Relaxed point defects in HgAgVO4 (Pnma)

Each is one defect in a periodic cell, named by the atoms that it adds and removes. Nearby atoms may have rearranged, and its site needn't be the most stable one. Unless it was free, the lattice is the bulk crystal's, which may come from another functional.

O in place of one Ag atom (Ag15Hg16O65V16, charge -1), loosely relaxed in r2SCAN:
112
Lattice="10.2169 -7.1677 0 -10.2169 -7.1677 0 0 -7.1677 -10.8935" pbc="T T T"
Hg -0.047 -14.284 -10.852
Ag -3.746 -16.191 -10.834
Ag 6.675 -16.182 -10.812
V -3.33 -12.528 -10.782
Hg -0.068 -10.71 -10.809
V 6.873 -12.564 -10.748
O -1.615 -19.679 -10.489
O -3.817 -13.992 -10.005
O 6.269 -14.02 -10.029
O 6.158 -11.2 -9.988
O -3.911 -11.137 -9.945
O -1.564 -16.545 -9.775
O -1.355 -8.955 -9.676
O 3.686 -16.096 -9.357
O 3.732 -8.946 -9.359
O 1.215 -13.913 -9.209
O -9.047 -13.961 -9.115
O 1.183 -18.287 -9
O 1.207 -11.082 -9.017
O -6.647 -12.549 -8.625
O 3.541 -12.543 -8.571
V -8.379 -12.559 -8.335
V 1.796 -12.54 -8.339
Ag 1.661 -16.107 -8.153
Hg -5.048 -14.33 -8.207
Hg 5.136 -14.34 -8.183
Ag 8.592 -12.549 -8.158
Ag 1.546 -8.922 -8.205
V -1.855 -16.237 -8.139
O -1.503 -14.398 -8.078
Hg -5.063 -10.764 -8.123
Hg 5.066 -10.781 -8.106
V -1.774 -8.923 -7.992
O -3.567 -16.215 -7.725
O -3.513 -8.963 -7.715
O -0.493 -15.183 -7.372
O -1.166 -7.467 -7.293
O -1.263 -17.65 -7.231
O -1.073 -10.258 -7.216
O -3.949 -12.584 -6.881
O 6.485 -12.572 -6.935
O 1.382 -12.62 -6.665
O 1.458 -5.44 -6.66
O 4.014 -7.588 -6.355
O 4.02 -14.701 -6.33
O -6.247 -10.367 -6.312
O 3.888 -10.411 -6.282
O 1.645 -16.044 -5.759
O 1.577 -8.89 -5.85
V -6.845 -8.935 -5.56
V 3.302 -8.95 -5.58
Hg -0.022 -17.888 -5.543
Ag -6.56 -12.587 -5.548
Ag 3.515 -12.587 -5.49
Hg -0.004 -10.787 -5.474
Ag -3.535 -8.93 -5.357
Ag 6.675 -8.915 -5.398
Hg -0.005 -7.135 -5.449
Hg 0.027 -14.297 -5.342
V -3.33 -12.587 -5.288
V 6.898 -12.55 -5.258
O -1.582 -12.672 -5.131
O -1.6 -5.419 -4.938
O 6.278 -11.095 -4.562
O -3.98 -13.962 -4.465
O -3.824 -11.126 -4.516
O -3.996 -6.782 -4.517
O -1.427 -15.977 -4.254
O -1.382 -8.896 -4.212
O -6.408 -8.937 -3.885
O 3.703 -8.93 -3.897
O 1.112 -3.907 -3.75
O 1.091 -11.119 -3.662
O 1.146 -6.752 -3.596
O 1.192 -13.957 -3.455
O 3.513 -5.292 -3.194
O 3.514 -12.464 -3.146
V 1.778 -5.293 -2.934
V 1.797 -12.479 -2.839
Hg 5.107 -10.695 -2.751
Ag -8.68 -9.001 -2.775
Ag 1.506 -8.936 -2.794
Ag -1.6 -12.495 -2.724
Hg -5.088 -10.744 -2.739
Hg -5.144 -7.148 -2.685
Hg 5.047 -7.148 -2.668
V 8.408 -8.86 -2.57
Ag -1.439 -5.326 -2.593
V -1.803 -8.95 -2.546
O -3.539 -8.953 -2.288
O 6.683 -8.922 -2.267
O -1.167 -10.393 -1.874
O -1.102 -3.097 -1.897
O -1.177 -14.61 -1.793
O -1.144 -7.557 -1.742
O -3.757 -12.533 -1.529
O -4.007 -5.345 -1.48
O 1.377 -5.23 -1.27
O 1.431 -12.41 -1.154
O -6.248 -10.328 -0.892
O 3.997 -10.277 -0.88
O -6.328 -7.504 -0.86
O 3.859 -7.45 -0.871
O 1.548 -8.985 -0.439
O 1.549 -1.83 -0.402
V -6.936 -8.943 -0.13
V 3.272 -8.908 -0.137
Ag -6.547 -5.289 -0.075
Hg 0.002 -14.305 -0.007
Hg 0.034 -10.786 -0.005
O -1.605 -5.277 -0.007
Ag 3.492 -5.284 -0.049

O in place of one Ag atom (Ag15Hg16O65V16, charge -3), loosely relaxed in r2SCAN:
112
Lattice="10.2169 -7.1677 0 -10.2169 -7.1677 0 0 -7.1677 -10.8935" pbc="T T T"
V 6.989 -12.519 -10.881
Ag -3.584 -16.108 -10.813
Ag 6.593 -16.134 -10.805
Ag 3.44 -12.573 -10.782
V -3.527 -12.527 -10.841
O -1.472 -19.688 -10.576
Hg -0.121 -14.242 -10.622
Hg -0.128 -10.814 -10.619
O 6.369 -13.931 -10.174
O 6.352 -11.134 -10.107
O -3.768 -13.983 -9.922
O -3.805 -11.081 -9.894
O -1.391 -16.233 -9.672
O -1.417 -8.797 -9.651
O 3.827 -16.244 -9.426
O -6.337 -16.007 -9.397
O 0.056 -12.508 -9.347
O 1.157 -18.303 -9.027
O 1.123 -6.79 -9.023
O 1.844 -14.17 -8.948
O 1.943 -10.934 -8.914
O -6.678 -12.568 -8.632
O 3.763 -12.595 -8.368
V -8.401 -12.554 -8.304
V 1.726 -12.551 -8.324
Ag 8.54 -12.54 -8.263
Hg 4.98 -10.759 -8.256
Ag 1.505 -8.884 -8.259
Ag 1.563 -16.222 -8.208
Hg -5.058 -14.344 -8.157
Hg 5.018 -14.318 -8.2
Hg -5.076 -10.75 -8.157
V -1.867 -16.265 -8.011
V -1.912 -8.775 -8.001
O -3.626 -16.301 -7.753
O -3.682 -8.708 -7.753
O -1.203 -17.673 -7.255
O -1.232 -14.897 -7.247
O -1.333 -10.168 -7.244
O -1.215 -7.397 -7.22
O -3.966 -12.578 -6.898
O 6.6 -12.522 -6.879
O 1.266 -12.548 -6.654
O 1.448 -5.381 -6.622
O -6.242 -10.35 -6.336
O 3.933 -7.551 -6.316
O 3.951 -10.338 -6.183
O 3.881 -14.732 -6.082
O 1.538 -16.186 -5.794
O 1.533 -8.977 -5.831
Ag 3.579 -12.519 -5.648
Hg -0.035 -10.766 -5.577
Hg -0.014 -14.341 -5.532
Ag -6.548 -12.534 -5.534
V -6.949 -9.014 -5.481
V 3.267 -8.932 -5.523
Ag -3.567 -8.978 -5.356
Ag 6.663 -8.958 -5.381
Hg 0.013 -7.164 -5.433
Hg -0.005 -3.608 -5.445
V -3.343 -12.559 -5.305
O -1.595 -12.544 -5.199
V 6.933 -12.54 -5.215
O -1.549 -5.372 -4.861
O -3.895 -13.986 -4.483
O -3.901 -11.124 -4.528
O 6.266 -11.117 -4.501
O -3.951 -6.806 -4.514
O 8.823 -8.975 -4.222
O -1.381 -8.941 -4.225
O -6.544 -9.103 -3.79
O 3.665 -8.895 -3.833
O 1.067 -14.013 -3.625
O 1.043 -11.153 -3.642
O 1.198 -6.833 -3.633
O 1.14 -3.999 -3.616
O 3.425 -12.559 -3.29
O 3.592 -5.367 -3.201
V 1.722 -12.57 -2.933
V 1.858 -5.404 -2.901
Ag -1.539 -12.505 -2.845
Hg 4.974 -10.715 -2.781
Hg -5.23 -7.212 -2.786
Ag -8.791 -9.021 -2.689
Ag 1.417 -8.989 -2.724
Hg 5.134 -7.172 -2.659
Ag -1.365 -5.354 -2.656
Hg -5.093 -10.749 -2.648
V -1.789 -8.989 -2.547
V 8.431 -8.9 -2.542
O 6.7 -9.058 -2.254
O -3.534 -8.895 -2.272
O -1.297 -14.551 -1.883
O -1.245 -10.474 -1.866
O -3.714 -12.489 -1.658
O -0.975 -7.732 -1.73
O -0.902 -2.939 -1.712
O -4.594 -5.371 -1.311
O 1.493 -5.415 -1.252
O 1.392 -12.563 -1.231
O 3.753 -10.325 -0.986
O -6.429 -7.637 -0.988
O 3.901 -7.517 -0.881
O 3.866 -3.27 -0.826
O -1.934 -5.333 -0.532
O 1.474 -8.905 -0.321
O 1.487 -1.823 -0.266
Hg 0.01 -14.341 -0.067
V -6.969 -9.002 -0.108
V 3.233 -8.932 -0.141
Ag -6.71 -5.398 -0.068
Hg 0.029 -10.728 -0.041

O in place of one Hg atom (Ag16Hg15O65V16, charge +2), relaxed in r2SCAN:
112
Lattice="10.2169 -7.1677 0 -10.2169 -7.1677 0 0 -7.1677 -10.8935" pbc="T T T"
Ag -3.513 -16.244 -10.807
Ag 6.823 -16.225 -10.753
V -3.348 -12.564 -10.741
V 6.902 -12.609 -10.608
O -1.614 -12.539 -10.515
O -1.656 -19.54 -10.11
O -3.965 -14.038 -10.018
O -3.993 -11.194 -9.96
O 6.022 -11.242 -10.027
O 6.3 -14.077 -9.901
O -9.054 -13.528 -9.906
O -1.378 -16.28 -9.737
O 3.323 -8.922 -9.48
O 3.791 -16.196 -9.384
O -1.457 -9.157 -9.435
O 1.013 -13.926 -9.119
O 1.062 -11.058 -9.116
O 1.188 -18.12 -8.99
O 3.423 -12.589 -8.658
O -6.72 -12.45 -8.69
O 0.533 -6.844 -8.738
Ag 1.185 -8.944 -8.461
V 1.706 -12.511 -8.39
V -8.442 -12.442 -8.417
Ag 1.544 -16.003 -8.302
Hg -5.071 -14.35 -8.258
Ag 8.676 -13.253 -8.195
Ag -1.716 -12.672 -8.183
Hg 5.007 -10.757 -8.248
V -1.811 -16.28 -8.062
Hg 5.035 -14.392 -8.148
Hg -5.238 -10.8 -8.015
O -3.538 -16.273 -7.809
V -1.943 -9.195 -7.813
O -3.678 -9.152 -7.606
O -1.241 -14.798 -7.374
O -1.145 -17.651 -7.268
O 6.797 -12.772 -7.069
O -1.32 -10.642 -7.118
O -1.27 -7.782 -6.981
O -3.731 -12.552 -6.857
O -8.738 -12.496 -6.73
O 1.349 -12.512 -6.723
O 3.946 -10.341 -6.471
O 3.99 -7.47 -6.521
O 3.93 -14.671 -6.279
O 1.58 -8.864 -6.133
O 1.482 -15.988 -5.984
O -6.336 -10.261 -5.991
V 3.294 -8.886 -5.782
Ag 3.69 -12.48 -5.677
Hg -0.13 -14.289 -5.592
Ag -6.672 -12.56 -5.519
Ag 6.587 -8.939 -5.453
V -7.084 -8.814 -5.463
Hg -0.003 -3.634 -5.509
Hg -0.041 -10.782 -5.436
V 6.97 -12.646 -5.334
Hg 0.023 -7.269 -5.291
V -3.342 -12.604 -5.184
Ag -3.782 -9 -5.208
O -1.575 -5.518 -4.902
O -1.632 -12.668 -4.839
O 6.266 -11.178 -4.727
O -4.017 -6.823 -4.564
O -4.064 -14.023 -4.498
O -3.972 -11.169 -4.441
O 8.724 -9.048 -4.328
O -1.44 -9.055 -4.232
O 3.69 -8.879 -4.122
O 1.173 -13.719 -3.879
O 1.324 -10.852 -3.832
O -7.003 -8.63 -3.699
O 1.121 -3.965 -3.74
O 1.256 -6.795 -3.619
O 3.626 -12.399 -3.303
O 3.542 -5.288 -3.155
V 1.917 -12.294 -3.09
V 1.808 -5.304 -2.923
Hg 5.318 -10.677 -2.829
Hg -5.05 -10.77 -2.664
Ag 1.781 -8.869 -2.721
Hg -5.094 -7.127 -2.684
Hg 5.107 -7.147 -2.655
V -1.758 -9.07 -2.553
V 8.552 -8.986 -2.637
Ag -8.814 -8.133 -2.609
Ag -1.524 -5.482 -2.587
Ag -1.317 -12.771 -2.336
O -3.474 -8.94 -2.252
O 6.88 -8.81 -2.172
O -0.608 -14.837 -2.072
O -1.15 -10.548 -1.87
O -1.012 -7.662 -1.857
O -1.138 -3.307 -1.941
O 1.511 -12.271 -1.45
O -3.755 -5.366 -1.53
O -3.468 -12.662 -1.421
O 1.379 -5.307 -1.25
O 4.152 -10.285 -1.02
O -6.02 -10.273 -0.853
O 3.983 -7.466 -0.86
O -6.345 -7.44 -0.914
O 1.624 -2.05 -0.885
O 1.694 -9.042 -0.424
V -6.956 -8.936 -0.286
V 3.418 -8.963 -0.177
Ag -6.678 -5.225 -0.189
Ag 3.492 -5.274 -0.116
Hg -0.035 -3.583 -0.091
Hg 0.016 -10.821 -0.001
Hg 0.005 -7.216 -0.046

O in place of one Hg atom (Ag16Hg15O65V16, charge -2), loosely relaxed in r2SCAN:
112
Lattice="10.2169 -7.1677 0 -10.2169 -7.1677 0 0 -7.1677 -10.8935" pbc="T T T"
Ag 6.729 -16.067 -10.868
Hg 0.004 -14.298 -10.878
Ag -6.769 -12.558 -10.88
Hg 0.052 -18.027 -10.843
Ag -3.514 -16.136 -10.792
V -3.299 -12.527 -10.744
V 6.892 -12.534 -10.7
O -1.628 -19.664 -10.517
O -1.577 -12.551 -10.427
O -3.953 -13.959 -10.043
O -3.96 -11.125 -10
O 6.285 -13.97 -9.941
O 6.262 -11.103 -9.935
O -1.353 -16.042 -9.631
O -1.551 -9.137 -9.608
O 3.698 -16.055 -9.298
O 3.848 -8.886 -9.349
O 1.2 -18.23 -9.029
O 1.092 -13.903 -8.995
O 1.117 -11.057 -9.035
O -9.018 -13.857 -8.898
O 3.503 -12.52 -8.605
O -6.632 -12.497 -8.524
Ag 1.3 -8.851 -8.459
V 1.777 -12.48 -8.305
Ag 1.465 -16.062 -8.208
Hg -5.106 -14.318 -8.184
Ag 8.765 -12.678 -8.19
V -8.382 -12.478 -8.23
Hg -5.125 -10.725 -8.17
Hg 5.112 -10.73 -8.162
Hg 5.071 -14.338 -8.145
Ag -1.553 -12.666 -8.089
V -1.78 -16.143 -7.968
V -1.874 -9.049 -7.954
O -3.513 -16.075 -7.724
O -3.607 -8.996 -7.631
O -1.224 -17.638 -7.354
O -1.147 -7.626 -7.276
O -1.238 -10.485 -7.213
O -1.1 -14.783 -7.106
O 6.489 -12.659 -6.989
O -3.752 -12.598 -6.952
O 1.415 -12.479 -6.628
O -8.823 -12.439 -6.531
O 3.988 -10.332 -6.363
O 3.894 -14.692 -6.297
O -6.269 -10.35 -6.292
O 3.977 -7.489 -6.3
O 1.604 -8.904 -5.933
O 1.537 -16.159 -5.847
Ag 3.645 -12.511 -5.568
V -6.952 -8.953 -5.556
V 3.318 -8.919 -5.611
Ag -6.603 -12.513 -5.466
Hg 0.011 -10.716 -5.486
Hg 0.032 -7.182 -5.466
Hg 0.051 -3.672 -5.468
Ag 6.554 -9.018 -5.376
Hg 0.005 -14.318 -5.329
V -3.329 -12.585 -5.282
V 6.898 -12.621 -5.32
Ag -3.587 -9.002 -5.3
O -1.582 -5.453 -5.061
O -1.613 -12.524 -5.048
O 6.246 -11.203 -4.635
O -3.913 -14.028 -4.519
O -4.003 -11.176 -4.536
O -3.978 -6.849 -4.507
O 8.743 -9.466 -4.318
O -1.388 -8.946 -4.216
O -6.556 -8.961 -3.878
O 3.718 -8.942 -3.932
O 1.264 -13.839 -3.68
O 1.188 -10.976 -3.706
O 1.137 -6.766 -3.604
O 1.202 -3.931 -3.493
O 3.613 -12.372 -3.224
O 3.552 -5.399 -3.115
V 1.869 -12.383 -2.958
V 1.817 -5.376 -2.822
O -1.481 -14.454 -2.72
Hg -5.119 -10.748 -2.712
Hg 5.13 -10.748 -2.669
V 8.407 -9.158 -2.681
Ag -8.623 -8.86 -2.652
Ag 1.601 -8.889 -2.724
Hg 5.163 -7.171 -2.685
Hg -5.107 -7.139 -2.694
Ag -1.553 -5.41 -2.725
Ag -1.602 -12.247 -2.624
V -1.775 -8.923 -2.541
O 6.673 -9.09 -2.291
O -3.497 -8.986 -2.261
O 9.654 -8.077 -1.85
O -1.054 -10.289 -1.758
O -1.166 -7.485 -1.823
O -1.241 -3.375 -1.763
O -3.785 -12.526 -1.479
O -3.711 -5.347 -1.531
O 1.518 -12.313 -1.309
O 1.427 -5.419 -1.142
O -6.155 -10.353 -0.851
O -6.284 -7.478 -0.944
O 4.005 -7.534 -0.868
O 3.932 -10.353 -0.771
O 1.579 -8.896 -0.382
O 1.704 -1.859 -0.273
V -6.824 -8.929 -0.123
V 3.307 -8.919 -0.091
Ag 3.608 -5.35 -0.057
Hg -0.009 -3.48 -0.005

O in place of one Hg atom (Ag16Hg15O65V16, charge +1, atomic moments summing to 0.9 μB), loosely relaxed in r2SCAN:
112
Lattice="10.2169 -7.1677 0 -10.2169 -7.1677 0 0 -7.1677 -10.8935" pbc="T T T"
Ag -3.518 -16.243 -10.815
Ag 6.843 -16.198 -10.794
V -3.341 -12.574 -10.756
V 6.913 -12.615 -10.645
O -1.604 -12.557 -10.53
O -1.637 -19.566 -10.227
O -3.968 -14.035 -10.015
O -3.973 -11.187 -10.003
O 6.062 -11.241 -10.03
O 6.315 -14.075 -9.911
O -8.963 -13.533 -9.901
O -1.356 -16.289 -9.753
O -1.466 -9.196 -9.474
O 3.778 -16.181 -9.375
O 3.387 -8.924 -9.442
O 1.049 -13.942 -9.135
O 1.076 -11.082 -9.106
O 1.187 -18.124 -8.972
O 3.444 -12.584 -8.65
O 0.616 -6.833 -8.737
O -6.697 -12.432 -8.649
V 1.721 -12.529 -8.387
V -8.428 -12.431 -8.393
Ag 1.254 -8.963 -8.421
Ag 1.568 -16.005 -8.255
Hg -5.075 -14.355 -8.251
Ag 8.667 -13.158 -8.197
Ag -1.696 -12.687 -8.188
Hg 5.052 -10.787 -8.224
V -1.79 -16.282 -8.077
Hg 5.057 -14.384 -8.149
Hg -5.221 -10.789 -8.036
O -3.521 -16.26 -7.833
V -1.936 -9.207 -7.847
O -3.679 -9.161 -7.624
O -1.206 -14.811 -7.381
O -1.15 -17.665 -7.284
O -1.308 -10.65 -7.135
O 6.698 -12.719 -7.034
O -1.263 -7.807 -7.038
O -3.746 -12.542 -6.878
O -8.747 -12.495 -6.703
O 1.35 -12.541 -6.721
O 3.963 -10.347 -6.456
O 3.998 -7.475 -6.5
O 3.933 -14.678 -6.289
O 1.605 -8.873 -6.082
O -6.336 -10.274 -5.993
O 1.479 -15.994 -5.936
V 3.317 -8.896 -5.753
Hg -0.119 -14.309 -5.554
Ag 3.638 -12.491 -5.645
Ag -6.663 -12.558 -5.517
Ag 6.605 -8.938 -5.475
V -7.066 -8.822 -5.458
Hg -0.004 -3.632 -5.503
Hg -0.035 -10.77 -5.448
V 6.941 -12.62 -5.322
Hg 0.007 -7.244 -5.346
V -3.342 -12.592 -5.207
Ag -3.764 -8.986 -5.237
O -1.628 -12.658 -4.889
O -1.582 -5.488 -4.939
O 6.259 -11.151 -4.697
O -4.045 -14.013 -4.516
O -4.019 -6.812 -4.549
O -3.966 -11.162 -4.448
O 8.732 -9.045 -4.339
O -1.457 -9.031 -4.249
O 3.719 -8.88 -4.089
O 1.126 -13.667 -3.806
O 1.307 -10.824 -3.822
O -6.944 -8.641 -3.711
O 1.13 -3.944 -3.718
O 1.219 -6.776 -3.642
O 3.606 -12.39 -3.287
O 3.533 -5.304 -3.15
V 1.896 -12.258 -3.056
V 1.794 -5.306 -2.922
Hg 5.282 -10.68 -2.81
Hg -5.063 -10.772 -2.671
Ag 1.748 -8.832 -2.716
Hg 5.095 -7.152 -2.673
Hg -5.123 -7.139 -2.69
V -1.779 -9.065 -2.57
V 8.517 -9.005 -2.646
Ag -8.816 -8.145 -2.556
Ag -1.525 -5.491 -2.614
Ag -1.373 -12.774 -2.395
O -3.497 -8.941 -2.26
O 6.826 -8.848 -2.209
O -0.706 -14.861 -2.044
O -1.179 -10.547 -1.908
O -1.032 -7.665 -1.856
O -1.164 -3.321 -1.941
O -3.515 -12.671 -1.461
O -3.756 -5.392 -1.542
O 1.52 -12.201 -1.41
O 1.364 -5.316 -1.251
O 4.128 -10.294 -0.987
O -6.044 -10.288 -0.854
O 3.965 -7.475 -0.863
O -6.363 -7.448 -0.905
O 1.612 -2.042 -0.775
O 1.672 -9.047 -0.419
V -6.953 -8.945 -0.25
V 3.397 -8.962 -0.167
Ag -6.622 -5.248 -0.17
Ag 3.492 -5.284 -0.11
Hg -0.052 -3.583 -0.077
Hg 0.02 -10.84 -0.02
Hg 0.004 -7.229 -0.046

O in place of one Hg atom (Ag16Hg15O65V16, charge -1, atomic moments summing to 0.9 μB), loosely relaxed in r2SCAN:
112
Lattice="10.2169 -7.1677 0 -10.2169 -7.1677 0 0 -7.1677 -10.8935" pbc="T T T"
Hg 0.046 -18.066 -10.87
Hg 0.018 -14.331 -10.854
Ag -6.775 -12.563 -10.887
Hg -0.026 -10.69 -10.885
Ag -3.511 -16.161 -10.792
Ag 6.684 -16.101 -10.794
V -3.309 -12.556 -10.735
V 6.891 -12.563 -10.67
O -1.632 -19.717 -10.48
O -1.584 -12.581 -10.434
O -3.97 -13.988 -10.02
O -3.954 -11.15 -9.999
O 6.265 -13.987 -9.898
O 6.277 -11.122 -9.917
O -1.362 -16.087 -9.633
O -1.529 -9.147 -9.597
O 3.756 -8.929 -9.375
O 3.717 -16.098 -9.335
O 1.175 -18.267 -9.066
O 1.116 -13.932 -9.005
O 1.124 -11.074 -9.048
O -8.968 -13.897 -8.938
O 3.508 -12.527 -8.609
O -6.623 -12.459 -8.536
Ag 1.32 -8.879 -8.478
Ag 1.486 -16.115 -8.253
V -8.379 -12.501 -8.259
V 1.785 -12.495 -8.32
Hg -5.119 -14.328 -8.2
Ag 8.773 -12.638 -8.152
Hg 5.105 -10.734 -8.168
Hg 5.072 -14.346 -8.112
Ag -1.604 -12.6 -8.112
Hg -5.129 -10.729 -8.134
V -1.784 -16.15 -7.971
V -1.868 -9.046 -7.948
O -3.514 -16.103 -7.72
O -3.608 -9.029 -7.63
O -1.185 -17.613 -7.307
O -1.172 -7.607 -7.274
O -1.136 -14.74 -7.168
O -1.213 -10.466 -7.19
O -3.733 -12.578 -6.932
O 6.468 -12.607 -6.93
O 1.426 -12.479 -6.64
O 1.385 -5.293 -6.569
O 3.991 -10.323 -6.364
O 3.918 -14.698 -6.268
O 3.992 -7.484 -6.34
O -6.271 -10.342 -6.212
O 1.606 -8.887 -5.955
O 1.531 -16.139 -5.894
Ag 3.676 -12.495 -5.589
V 3.317 -8.906 -5.63
Hg 0.036 -14.242 -5.477
Ag -6.636 -12.531 -5.477
Hg 0.022 -10.697 -5.465
V -6.98 -8.94 -5.533
Hg 0.024 -7.163 -5.482
Ag 6.523 -9.005 -5.383
Hg 0.045 -3.656 -5.447
V -3.332 -12.573 -5.263
V 6.883 -12.585 -5.269
Ag -3.551 -8.976 -5.296
O -1.618 -12.52 -4.993
O -1.601 -5.419 -5.035
O -3.934 -14.011 -4.501
O -4.004 -11.151 -4.527
O 6.213 -11.174 -4.545
O -3.972 -6.839 -4.492
O 8.673 -9.429 -4.266
O -1.368 -8.942 -4.201
O 3.705 -8.912 -3.949
O 1.23 -13.867 -3.756
O -6.705 -8.923 -3.808
O 1.205 -10.978 -3.701
O 1.1 -6.703 -3.615
O 1.157 -3.84 -3.489
O 3.588 -12.436 -3.253
O 3.507 -5.353 -3.133
V 1.866 -12.41 -2.989
Ag 1.578 -8.848 -2.75
V 1.779 -5.311 -2.838
Hg -5.108 -10.744 -2.731
Hg 5.142 -10.747 -2.661
Ag -8.648 -8.659 -2.716
Hg 5.104 -7.155 -2.705
Hg -5.089 -7.144 -2.678
Ag -1.541 -5.444 -2.697
O -1.277 -14.457 -2.615
Ag -1.756 -12.255 -2.634
V 8.423 -9.141 -2.628
V -1.75 -8.938 -2.525
O -3.471 -8.976 -2.255
O 6.735 -8.989 -2.229
O -0.388 -15.235 -1.8
O -1.044 -10.324 -1.758
O -1.119 -7.513 -1.796
O -1.268 -3.386 -1.751
O -3.769 -12.568 -1.459
O -3.713 -5.374 -1.522
O 1.535 -12.385 -1.339
O 1.42 -5.381 -1.158
O -6.055 -10.369 -0.853
O -6.274 -7.503 -0.937
O 3.999 -7.52 -0.873
O 3.983 -10.359 -0.844
O 1.722 -1.968 -0.465
O 1.61 -8.93 -0.404
V -6.817 -8.972 -0.163
V 3.333 -8.936 -0.126
Ag 3.592 -5.344 -0.061

O in place of one V atom (Ag16Hg16O65V15, charge +1), loosely relaxed in r2SCAN:
112
Lattice="10.2169 -7.1677 0 -10.2169 -7.1677 0 0 -7.1677 -10.8935" pbc="T T T"
Hg 0.1 -14.383 -10.864
Hg -0.158 -17.919 -10.793
V 3.249 -16.325 -10.833
Ag -3.603 -16.201 -10.85
Ag 6.631 -16.09 -10.79
V 6.928 -12.564 -10.693
O -1.251 -12.485 -10.671
Ag -7.333 -12.418 -10.462
O -1.535 -19.681 -10.405
O -3.579 -13.963 -10.269
O -3.657 -11.146 -10.277
O -8.394 -14.056 -9.893
O 6.312 -13.99 -9.939
O 6.282 -11.157 -9.945
O -1.367 -16.2 -9.675
O -1.372 -9.076 -9.696
O 3.7 -9.036 -9.39
O 3.568 -16.118 -9.175
O 1.174 -14.073 -8.952
O 1.143 -11.275 -8.885
O 1.264 -18.381 -8.718
O -6.247 -12.517 -8.747
O 3.577 -12.589 -8.604
Hg -5.022 -14.285 -8.408
Hg -4.939 -10.818 -8.298
V 1.846 -12.635 -8.217
Ag -1.506 -12.542 -8.228
Hg 4.998 -10.735 -8.182
Ag 1.726 -8.09 -8.154
Ag 1.274 -16.196 -8.138
Hg 5.087 -14.394 -8.137
V -1.811 -9.041 -8.06
V -1.922 -16.085 -8.036
Ag 8.538 -12.486 -7.994
O -3.695 -15.985 -7.865
O -9.399 -12.229 -7.872
O -3.595 -9.123 -7.797
O -1.252 -14.695 -7.353
O -1.173 -7.565 -7.397
O -1.153 -10.418 -7.269
O -1.355 -17.494 -7.184
O -3.591 -12.59 -6.962
O 6.438 -12.611 -6.998
O -8.966 -12.07 -6.609
O 1.505 -12.621 -6.507
O 3.928 -14.724 -6.297
O -6.441 -10.371 -6.286
O 3.993 -10.225 -6.283
O 3.881 -7.388 -6.245
Ag -6.691 -12.467 -6.12
O 1.534 -8.856 -6.075
O 1.445 -15.978 -5.745
V 3.241 -8.839 -5.58
Ag 3.702 -12.481 -5.496
Hg 0.087 -10.771 -5.517
V -6.992 -8.933 -5.54
Hg 0.045 -14.253 -5.377
Ag -3.674 -8.962 -5.372
Ag 6.418 -8.959 -5.398
Hg -0.176 -7.27 -5.419
V -3.217 -12.604 -5.293
V 6.87 -12.562 -5.315
Hg 9.979 -10.58 -5.24
O -1.587 -5.411 -5.088
O -1.46 -12.643 -4.978
O 6.269 -11.122 -4.655
O -3.908 -13.994 -4.557
O -3.87 -11.17 -4.577
O -4.022 -6.787 -4.536
O -1.421 -9.003 -4.321
O -1.464 -15.999 -4.242
O -6.473 -8.941 -3.906
O 3.528 -8.89 -3.886
O 1.216 -11.045 -3.663
O 1.16 -6.762 -3.741
O 1.189 -3.935 -3.61
O 1.34 -13.822 -3.36
O 3.595 -5.408 -3.316
O 3.674 -12.293 -3.089
V 1.874 -5.392 -2.974
V 1.942 -12.342 -2.805
Hg -5.076 -10.789 -2.774
Ag -8.624 -8.901 -2.823
Hg 4.972 -7.174 -2.751
Ag 1.475 -8.876 -2.669
Ag -1.312 -5.498 -2.723
Ag -1.63 -12.617 -2.625
V -1.772 -9.035 -2.623
V 8.277 -8.96 -2.582
Hg -5.072 -7.158 -2.646
Hg 5.159 -10.753 -2.536
O -3.491 -8.993 -2.31
O 6.496 -9.014 -2.346
O -1.159 -10.487 -1.956
O -1.299 -3.213 -1.978
O -0.999 -7.684 -1.855
O -3.522 -5.388 -1.781
O 8.895 -7.583 -1.692
O -3.752 -12.598 -1.458
O 1.565 -5.504 -1.285
O 1.533 -12.196 -1.083
O -6.317 -7.625 -0.955
O -6.138 -10.427 -0.876
O 4.003 -7.894 -0.817
O 1.583 -2.11 -0.524
O 3.86 -10.742 -0.388
O 1.505 -9.151 -0.265
V -6.907 -9.048 -0.179
Hg -10.096 -7.202 -0.183
Ag 3.569 -5.478 -0.055
V -3.025 -5.369 -0.117
Hg 0.134 -3.641 -0.044
